Relaxed crystal structures

Cs4Tl3Fe2F11 (I4/mmm), relaxed in r2SCAN+U:
{"group": "I4/mmm", "cell": {"a": 4.242, "c": 45.733}, "sites": [["Fe", "4e", 0, 0, 0.0446], ["Tl", "2b", 0, 0, 0.5], ["Tl", "4e", 0, 0, 0.4125], ["Cs", "4e", 0, 0, 0.1517], ["Cs", "4e", 0, 0, 0.2831], ["F", "2a", 0, 0, 0], ["F", "8g", 0, 0.5, 0.0446], ["F", "4e", 0, 0, 0.0879], ["F", "4e", 0, 0, 0.3496], ["F", "4e", 0, 0, 0.2176]]}

Cs3Tl4Fe2F11 (I4/mmm), relaxed in r2SCAN+U:
{"group": "I4/mmm", "cell": {"a": 4.209, "c": 45.411}, "sites": [["Fe", "4e", 0, 0, 0.0466], ["Cs", "2b", 0, 0, 0.5], ["Cs", "4e", 0, 0, 0.4049], ["Tl", "4e", 0, 0, 0.1593], ["Tl", "4e", 0, 0, 0.2804], ["F", "2a", 0, 0, 0], ["F", "8g", 0, 0.5, 0.0474], ["F", "4e", 0, 0, 0.0911], ["F", "4e", 0, 0, 0.3341], ["F", "4e", 0, 0, 0.2128]]}
